Relaxed surfaces of CsSn4N3H12F12 (P1)

Miller indices refer to the conventional cell with roughly a = 8.2 Å, b = 8.4 Å, c = 13.2 Å, alpha = 85.8°, beta = 87.0°, gamma = 74.3°. A slab's termination, or an adsorbate's site, needn't be the most stable one. Unless it was free, the lattice is the bulk crystal's, which may come from another functional.

A (010) slab (4 Cs, 48 F, 48 H, 12 N and 16 Sn atoms), relaxed in r2SCAN with the first 58 atoms held:
128
Lattice="8.1718 0 0 -0.6884 13.1594 0 0 0 31.8266" pbc="T T F"
H 3.928 2.401 12.827
H 3.753 8.868 12.91
N 4.25 9.768 12.925
F 2.916 7.355 13.063
F -0.069 7.318 13.205
Sn 0.204 9.354 13.16
Sn 0.485 2.339 13.313
H 5.167 9.626 13.378
H 3.704 10.467 13.446
H 5.259 12.687 13.697
N 4.192 2.506 13.816
H 5.201 2.335 13.939
F 2.92 11.944 13.906
H 4.003 3.481 14.105
F 6.646 9.531 14.225
F 0.206 11.934 14.318
H 3.634 1.857 14.394
F 6.878 2.486 14.362
F 4.027 5.152 14.355
H 6.702 12.32 14.501
N 5.685 12.46 14.608
F 1.227 3.649 14.725
F 1.293 9.221 14.917
Sn 2.689 6.565 14.953
H 5.275 11.608 15.021
H 6.165 0.053 15.28
F 2.428 0.956 15.257
Cs 6.937 5.535 15.307
F 4.333 7.674 15.488
Sn 1.807 12.102 15.588
F 4.606 10.503 16.239
H 1.812 2.983 16.3
H 1.391 9.014 16.644
F 5.391 0.811 16.717
F 4.884 3.557 16.866
Sn 5.759 8.991 16.976
H 3.25 3.132 17.127
N 2.228 3.028 17.241
Sn 6.425 2.39 17.502
H 1.855 3.859 17.717
N 1.571 8.941 17.656
H 2.029 2.173 17.789
H 2.578 8.748 17.823
F 1.32 5.547 18.14
H 0.979 8.218 18.093
H 1.323 9.828 18.129
F 4.201 8.543 18.244
F 6.651 5.223 18.299
Sn -0.386 12.529 18.316
F 6.322 10.484 18.483
H 4.756 5.136 18.59
H 3.213 5.846 18.586
F 1.804 0.763 18.766
F 0.902 11.165 19.115
N 3.951 5.429 19.157
Cs 3.857 12.169 19.205
F 5.418 2.07 19.255
F -0.166 7.601 19.257
H 7.418 3.295 8.38
H 7.492 9.298 8.555
F 1.6 10.662 8.669
F 2.464 1.536 8.891
Sn 3.168 9.423 8.92
F 2.226 4.252 8.951
H 0.736 3.67 9.074
Sn 3.806 3.002 9.275
N 7.889 3.511 9.251
H 7.495 4.385 9.642
N 7.488 9.238 9.567
H 7.767 2.712 9.902
H 6.738 8.606 9.906
H 0.26 8.93 9.865
H 7.301 10.183 9.956
F 7.133 6.024 10.103
F 1.908 8.483 10.219
Sn 5.479 13.001 10.151
F 4.336 5.342 10.305
F 3.851 10.73 10.358
H 2.324 5.505 10.556
H 0.859 6.311 10.619
F 7.566 1.249 10.725
F 6.84 11.59 10.728
F 5.363 8.051 10.769
Cs 1.524 12.73 11.045
F 3.26 2.702 11.228
N 1.59 5.866 11.173
Sn 5.691 6.185 11.586
H 1.127 5.1 11.686
H 1.993 6.551 11.825
H 4.353 10.095 11.957
F 4.749 13.105 12.026
F -0.085 3.989 12.252
H 3.492 4.614 19.6
Sn -0.025 5.613 19.713
H 4.279 6.064 19.899
F 2.274 3.499 20.002
H 6.515 9.427 20.014
F 7.02 12.864 20.172
H 6.282 1.997 20.875
F 1.909 6.825 20.979
H 6.001 8.134 20.981
N 6.409 9.079 20.975
Sn 2.514 8.777 21.217
F 5.114 6.63 21.301
Sn 2.942 2.155 21.371
H 7.333 9.041 21.429
H 5.777 9.715 21.481
H -0.209 12.401 21.516
N 6.661 2.074 21.827
H 7.696 2.086 21.815
F 4.576 10.852 22.026
F 0.735 9.394 22.1
F 1.133 2.285 22.314
H 6.368 2.972 22.257
H 6.368 1.268 22.396
F 3.567 3.791 22.41
H 0.233 11.036 22.402
N 0.079 12.059 22.453
H 0.97 12.478 22.757
F 6.491 4.534 22.878
F 3.155 8.26 23.045
H 7.48 12.303 23.084
F 2.707 12.598 23.196
Sn 5.167 6.056 23.302
Cs 1.141 5.451 23.442
F 6.823 7.213 23.386
F 5.668 12.939 23.457
Sn 4.258 11.517 23.923

A (011) slab (4 Cs, 48 F, 48 H, 12 N and 16 Sn atoms), relaxed in r2SCAN with the first 57 atoms held:
128
Lattice="8.1718 0 0 1.5843 15.0054 0 0 0 29.9189" pbc="T T F"
Sn 6.201 3.727 12.256
F 4.333 13.118 12.474
Sn 2.689 11.895 12.617
H 9.562 14.869 12.731
F 4.027 10.382 12.87
Sn 4.175 0.022 13.023
H 3.928 7.241 13.056
Cs 2.272 3.9 13.2
H 7.91 1.347 13.547
F 4.738 2.091 13.494
Sn 8.657 7.449 13.5
Cs 6.937 11.216 13.469
N 8.159 0.345 13.624
F 5.429 5.006 13.624
H 4.003 8.838 13.556
F 7.49 3.004 13.662
N 4.192 7.859 13.835
H 0.994 0.271 13.868
H 5.201 7.781 14.031
F 1.227 9.311 13.988
F 2.617 0.324 14.334
F 6.878 8.135 14.306
H 9.15 14.974 14.381
H 3.634 7.622 14.67
H 5.056 2.18 15.249
H 5.947 5.282 15.332
F 6.421 0.073 15.694
H 1.812 9.594 15.676
F 4.884 10.383 15.845
F 3.609 4.767 15.907
F 2.428 7.325 15.882
F 9.492 12.746 15.853
H 3.213 13.237 16.069
N 4.938 2.404 16.247
H 7.39 5.404 16.207
N 6.373 5.579 16.223
F 6.651 12.558 16.161
H 4.392 3.274 16.311
F 0.895 4.979 16.26
H 3.25 10.164 16.293
H 6.165 6.574 16.386
N 2.228 10.137 16.445
H 1.855 11.094 16.401
H 4.756 12.64 16.453
H 4.441 1.636 16.717
Sn 0.892 2.181 16.667
H 5.856 2.527 16.704
N 3.951 13.191 16.774
H 5.963 5.082 17.028
Sn 6.425 9.739 17.008
H 4.288 14.14 16.998
Sn 8.128 13.641 17.129
Sn 2.495 5.803 17.241
F 5.391 7.985 17.192
H 2.029 9.709 17.366
F 7.335 2.901 17.47
H 3.509 12.776 17.613
F 5.247 11.063 8.427
H 4.547 12.77 8.541
H 3.485 1.574 8.599
F 7.959 3.441 8.56
F 1.479 0.952 8.65
F 6.96 8.705 8.828
H 7.736 5.2 8.865
F 2.333 6.681 8.942
H 3.751 14.286 8.857
H 8.808 9.302 9.006
H 7.4 6.883 9.064
H 5.083 1.681 9.187
H 0.791 6.274 9.211
N 4.239 13.462 9.237
F 6.78 0.998 9.259
N 4.087 1.88 9.361
N 7.955 6.073 9.367
H 2.187 8.731 9.392
H 3.879 2.884 9.553
F 4.145 8.545 9.601
Sn 8.372 13.427 9.611
N 1.399 9.316 9.69
H 5.078 13.758 9.768
Sn 0.27 2.027 9.906
Sn 4.042 6.099 9.852
H 1.736 10.266 9.879
H 3.62 12.937 9.87
Sn 5.707 9.859 9.982
F 3.099 4.23 10.147
H 3.778 1.373 10.211
H 7.807 5.897 10.374
F 6.609 14.134 10.407
H 0.981 8.93 10.557
F 2.853 11.562 10.608
F 8.136 11.797 10.849
F 9.516 14.196 11.152
F 3.005 0.929 11.641
F 3.2 6.545 11.668
F 8.117 8.307 11.742
F 7.676 5.193 11.974
F 0.618 0.469 17.792
F 3.796 0.29 17.962
F 1.923 2.994 18.284
F 5.22 4.563 18.517
F 2.351 11.955 18.536
F 5.343 10.447 18.627
Sn 8.505 7.741 19.238
F 1.832 9.283 19.238
H 2.104 3.848 19.724
Sn 3.412 0.697 19.924
F 5.036 2.002 19.881
H 6.262 11.14 19.852
F 7.036 6.048 20.014
Sn 6.396 4 20.06
Cs 4.538 7.691 20.125
Cs 7.681 0.097 20.449
Sn 2.896 11.39 20.392
F 3.654 13.341 20.44
F 7.399 8.876 20.486
F 6.409 14.334 20.485
N 2.267 4.331 20.63
H 1.883 5.304 20.616
H 6.347 12.644 20.645
F 1.532 6.901 20.682
H 7.694 11.648 20.666
N 6.656 11.655 20.662
H 3.296 4.384 20.83
F 9.261 12.15 21.001
F 4.827 4.686 21.214
H 1.806 3.809 21.366
H 6.341 11.189 21.505

A (001) slab (2 Cs, 24 F, 24 H, 6 N and 8 Sn atoms), relaxed in r2SCAN with the first 28 atoms held:
64
Lattice="8.1718 0 0 2.2726 8.0642 0 0 0 28.6278" pbc="T T F"
H 4.581 4.891 12.139
F 3.845 1.714 12.176
Sn 6.89 7.963 12.634
H 4.363 3.344 12.761
Cs 0.688 0.809 12.939
N 4.789 4.267 12.931
H 5.806 4.168 13.077
Sn 9.083 5.266 13.228
F 2.024 3.598 13.489
F 7.482 4.009 13.474
H 4.379 4.731 13.755
F 5.906 0.78 13.947
F 3.154 0.192 14.665
F 3.71 6.015 14.784
H 2.808 3.229 14.991
H 8.599 7.942 15.341
H 3.471 1.771 15.435
N 3.354 2.753 15.721
H 4.271 3.213 15.835
F 5.75 4.064 15.878
Sn 7.48 3.012 16.12
F 8.569 4.774 16.145
H 8.666 6.511 16.246
Sn 4.863 6.844 16.248
N 8.847 7.525 16.255
H 9.854 7.703 16.439
F 1.033 0.072 16.617
H 2.857 2.793 16.621
F 5.969 1.795 8.431
H 8.378 7.803 8.35
F 7.536 4.386 8.578
H 2.135 3.597 8.653
F 3.029 6.163 8.743
H 8.086 6.151 8.735
H 9.648 6.758 8.766
N 8.65 6.995 8.917
N 2.414 3.303 9.585
Sn 4.703 6.851 9.636
H 2.197 2.299 9.722
H 3.426 3.499 9.705
Sn 6.772 2.98 9.839
H 8.548 7.299 9.9
F 1.57 0.654 9.958
F 5.008 4.096 9.967
H 1.876 3.878 10.258
F 6.197 0.175 11.338
F 9.051 4.857 11.26
F 3.879 6.361 11.449
H 8.254 8 16.951
F 4.774 1.133 17.545
F 3.342 5.608 17.817
H 0.68 0.507 18.178
F 7.334 3.197 18.219
F 2.417 2.955 18.432
H 8.356 1.876 18.962
N 0.457 0.894 19.116
Sn 1.95 4.834 19.089
H 7.818 0.402 19.521
Sn 4.716 1.598 19.515
H 1.326 0.815 19.66
Cs 6.115 5.538 19.658
F 8.289 8.044 19.702
F 3.125 0.332 19.801
F 3.426 4.74 20.449

A (101) slab (4 Cs, 48 F, 48 H, 12 N and 16 Sn atoms), relaxed in r2SCAN with the first 54 atoms held:
128
Lattice="8.3784 0 0 -1.2518 15.0866 0 0 0 29.8019" pbc="T T F"
F 2.515 0.827 12.496
H 6.522 4.897 12.611
F 3.286 4.253 12.711
Sn 7.532 8.088 12.727
H 1.599 10.514 12.73
N 6.08 4.018 12.922
H 5.065 4.156 13.014
H 1.566 12.087 13.218
Sn 2.984 14.979 13.174
Sn 4.928 11.064 13.339
Cs 8.078 0.18 13.382
Cs 3.181 7.347 13.451
N 1.265 11.137 13.486
H 0.239 11.079 13.569
H 6.482 3.7 13.817
F 6.919 10.805 13.848
Sn 1.855 3.356 13.868
F 0.914 5.168 13.963
F 5.018 12.983 14.069
F 6.229 7.565 14.183
H 1.709 10.843 14.378
F 1.862 14.272 14.764
F 7.335 2.807 15.038
H -0.211 5.352 15.355
F 4.91 5.309 15.507
F 0.634 8.217 15.661
H 6.086 8.453 15.665
F 2.566 10.288 15.724
H 6.618 5.79 15.844
F 5.566 0.655 15.984
H -0.42 6.834 16.019
H 2.952 0.379 16.13
N 7.623 5.86 16.067
H 2.787 13.149 16.09
Sn -0.889 12.477 16.275
F 8.298 0.622 16.499
F 3.257 7.6 16.512
H 4.281 12.51 16.527
N 5.776 8.767 16.595
H 5.68 9.79 16.612
F 5.689 11.526 16.59
H 3.953 14.161 16.637
Sn 3.372 5.1 16.809
H 4.863 8.331 16.784
N 3.559 13.211 16.755
H 1.631 1.055 16.888
Sn 6.818 2.01 16.877
N 2.645 0.894 16.965
H 7.803 5.492 17.014
F 0.006 10.768 16.981
H 3.168 1.781 17.059
Sn 1.744 9.056 17.152
F 4.129 3.202 17.283
H 6.467 8.493 17.311
F 5.336 6.583 8.428
H 5.834 8.422 8.666
H 4.492 12.38 8.736
F 2.975 9.433 8.806
H 6.155 10.113 8.83
F 6.838 11.921 8.924
H 4.579 9.452 8.974
F 3.267 4.23 9.09
N 5.598 9.305 9.135
F 0.286 14.333 9.1
F 5.253 0.468 9.172
H 2.205 0.876 9.314
H 2.844 2.506 9.405
H 1.326 4.546 9.439
H 3.865 13.751 9.418
H 2.951 12.313 9.459
N 3.904 12.726 9.491
H 3.814 1.162 9.588
Sn 7.073 1.324 9.587
F 1.344 11.667 9.558
F 6.193 4.177 9.736
N 2.863 1.538 9.762
H -0.336 4.826 9.763
Sn 1.26 9.221 9.824
Sn 4.651 5.522 9.993
N 0.631 4.895 10.106
H 5.736 9.185 10.151
H 0.91 5.881 10.312
Sn -0.337 12.814 10.304
H 4.384 12.466 10.372
F 1.801 7.265 10.465
F 6.215 14.597 10.465
H 2.675 1.516 10.772
H 0.692 4.329 10.964
F 6.323 1.776 11.427
F 2.295 9.705 11.537
F 5.417 11.828 11.551
F 7.097 6.314 11.83
F 5.873 8.895 11.842
F 0.718 3.039 12.232
H 6.244 3.277 12.217
F 2.454 13.28 12.227
H 3.264 13.051 17.727
H 2.788 0.327 17.813
F -1.013 12.956 18.297
F 4.49 5.776 18.429
F 7.576 7.722 18.376
F 1.032 2.423 18.52
F 4.396 9.946 18.789
F -0.233 4.907 18.989
H 0.317 0.986 19.134
H -1.126 14.374 19.064
F 1.458 14.445 19.258
H 3.815 6.947 19.487
F 3.381 12.508 19.491
N 8.276 0.159 19.596
F 5.5 0.381 19.643
H 3.775 8.635 19.551
H 7.25 0.267 19.657
Sn 1.251 3.842 19.942
N 3.5 7.76 20.05
Cs 5.429 3.498 20.101
Cs 0.683 11.112 20.128
H 2.475 7.753 20.207
Sn 4.918 11.285 20.229
Sn 7.308 7.259 20.314
H 0.289 0.123 20.53
F 0.844 7.87 20.637
F 6.67 9.192 20.598
F 3.246 1.604 20.782
Sn 2.713 14.776 20.814
F -0.179 2.843 20.948
H 3.961 7.788 20.954
F 3.492 10.351 21.308
